Relaxed structures from a DFT study of AlMe3 adsorbed on bare CoSi2(111), ending in a Si-Co-Si trilayer

They can include metastable forms and reference structures, such as a clean host or a free molecule. Learned potentials proposed many of the starting structures, and made any amorphous part.

A slab (AlC3Co27H9Si54), relaxed in rev-vdW-DF2 with the first 27 atoms held:
94
Lattice="11.3464 0 0 -5.6732 9.8263 0 0 0 29.2262" pbc="T T F"
Si 0 0 5.039
Si 3.782 0 5.039
Si 7.564 0 5.039
Si -1.891 3.275 5.039
Si 1.891 3.275 5.039
Si 5.673 3.275 5.039
Si -3.782 6.551 5.039
Si 0 6.551 5.039
Si 3.782 6.551 5.039
Co 0 2.184 5.811
Co 3.782 2.184 5.811
Co 7.565 2.184 5.811
Co -1.891 5.459 5.811
Co 1.891 5.459 5.811
Co 5.673 5.459 5.811
Co -3.782 8.735 5.811
Co 0 8.735 5.811
Co 3.782 8.735 5.811
Si 1.891 1.091 6.583
Si 5.673 1.091 6.583
Si 9.455 1.091 6.583
Si 0 4.367 6.583
Si 3.782 4.367 6.583
Si 7.564 4.367 6.583
Si -1.891 7.642 6.583
Si 1.891 7.642 6.583
Si 5.673 7.642 6.583
Si 0.01 2.178 8.095
Si 3.782 2.18 8.081
Si 7.565 2.182 8.107
Si 1.889 5.441 8.104
Si -1.889 5.459 8.107
Si 5.682 5.454 8.105
Si -3.779 8.736 8.081
Si -0.013 8.742 8.106
Si 3.797 8.745 8.104
Co 1.91 1.081 8.861
Co 5.658 1.099 8.925
Co 9.467 1.095 8.949
Co 3.783 4.347 8.932
Co 0.004 4.356 8.949
Co 7.571 4.364 8.906
Co 1.895 7.641 8.931
Co -1.905 7.652 8.925
Co 5.691 7.653 8.932
Si 7.559 0.009 9.64
Si 3.792 6.545 9.571
Si -0.009 6.551 9.641
Si 0.014 0.006 9.711
Si 1.893 3.262 9.711
Si 5.689 3.28 9.727
Si 9.447 3.281 9.744
Si 7.569 6.536 9.727
Si -1.877 9.819 9.73
Si 1.94 1.065 11.069
Si 5.638 1.098 11.232
Si 7.569 4.365 11.208
Si -1.913 7.671 11.232
Si 9.506 1.079 11.279
Si 0.037 4.331 11.279
Si 3.746 4.311 11.256
Si 1.893 7.642 11.287
Si 5.706 7.704 11.257
Co 3.808 6.538 11.818
Co 7.554 0.016 11.918
Co -0.019 6.553 11.919
Co 3.72 0.037 12.125
Co 0.134 0.079 12.054
Co 1.891 3.122 12.054
Co 5.692 3.29 12.055
Co 9.431 3.29 12.075
Co 7.562 6.529 12.055
Si 5.67 5.462 12.635
Si -0.017 8.745 12.619
Si 7.556 2.187 12.673
Si 1.904 5.431 12.664
Si -1.897 5.465 12.674
Si 3.813 8.739 12.664
Si -0.101 2.244 12.766
Si 3.883 2.234 12.755
Si -3.775 8.623 12.755
Al 1.894 1.091 13.9
C 1.909 5.417 14.567
C 3.829 8.751 14.567
H 1.046 4.833 14.922
H 2.836 4.95 14.932
H 4.7 8.184 14.934
H 3.904 9.792 14.916
H 1.832 6.439 14.966
H 2.908 8.308 14.969
C 1.879 1.103 15.867
H 1.994 2.129 16.249
H 2.704 0.494 16.265
H 0.932 0.697 16.253

A slab (AlC3Co27H9Si54), relaxed in vdW-DF2 with the first 27 atoms held:
94
Lattice="11.6053 0 0 -5.8027 10.0505 0 0 0 29.8932" pbc="T T F"
Si 0 0 5.154
Si 3.869 0 5.154
Si 7.737 0 5.154
Si -1.934 3.35 5.154
Si 1.934 3.35 5.154
Si 5.802 3.35 5.154
Si -3.869 6.7 5.154
Si 0 6.7 5.154
Si 3.869 6.7 5.154
Co 0 2.234 5.944
Co 3.869 2.234 5.944
Co 7.737 2.234 5.944
Co -1.934 5.584 5.944
Co 1.934 5.584 5.944
Co 5.802 5.584 5.944
Co -3.869 8.934 5.944
Co 0 8.934 5.944
Co 3.869 8.934 5.944
Si 1.934 1.116 6.733
Si 5.802 1.116 6.733
Si 9.671 1.116 6.733
Si 0 4.466 6.733
Si 3.869 4.466 6.733
Si 7.737 4.466 6.733
Si -1.934 7.817 6.733
Si 1.934 7.817 6.733
Si 5.802 7.817 6.733
Si 0.021 2.221 8.272
Si 3.87 2.231 8.253
Si 7.739 2.234 8.29
Si -1.934 5.581 8.29
Si 1.931 5.558 8.291
Si 5.81 5.579 8.288
Si -3.866 8.933 8.253
Si -0.021 8.946 8.289
Si 3.888 8.949 8.291
Co 1.965 1.099 9.051
Co 5.785 1.132 9.13
Co 7.74 4.465 9.122
Co -1.957 7.824 9.13
Co 1.932 7.818 9.127
Co 9.691 1.129 9.17
Co -0.001 4.443 9.17
Co 3.872 4.441 9.153
Co 5.826 7.827 9.153
Si 3.869 6.7 9.749
Si 7.73 0.011 9.835
Si -0.013 6.701 9.834
Si 0.02 0.009 9.939
Si 1.936 3.328 9.939
Si 5.821 3.353 9.976
Si 9.651 3.362 10.002
Si 7.743 6.683 9.976
Si -1.906 10.034 9.957
Si 2.024 1.065 11.294
Si 5.775 1.117 11.497
Si 3.809 4.381 11.546
Si 7.731 4.47 11.486
Si -1.949 7.841 11.497
Si 5.847 7.911 11.546
Si 9.743 1.118 11.569
Si 0.035 4.404 11.569
Si 1.937 7.815 11.568
Co 3.908 6.677 12.039
Co 7.743 0.018 12.159
Co -0.013 6.686 12.158
Co 0.173 0.127 12.328
Co 1.911 3.137 12.328
Co 3.827 0.024 12.397
Co 5.808 3.363 12.364
Co 9.628 3.375 12.392
Co 7.728 6.689 12.364
Si 1.95 5.543 12.926
Si 0.002 8.932 12.921
Si 3.912 8.94 12.926
Si 7.716 2.236 12.993
Si -1.947 5.601 12.992
Si 5.807 5.58 12.963
Si -0.142 2.316 13.148
Si 3.968 2.269 13.078
Si -3.849 8.83 13.078
Al 1.931 1.119 14.197
C 1.978 5.541 14.849
C 3.932 8.916 14.849
H 1.116 4.982 15.224
H 2.893 5.066 15.212
H 1.926 6.56 15.236
H 4.802 8.36 15.21
H 3.024 8.45 15.238
H 3.985 9.941 15.225
C 1.936 1.116 16.179
H 1.049 0.606 16.566
H 2.821 0.602 16.564
H 1.938 2.138 16.567
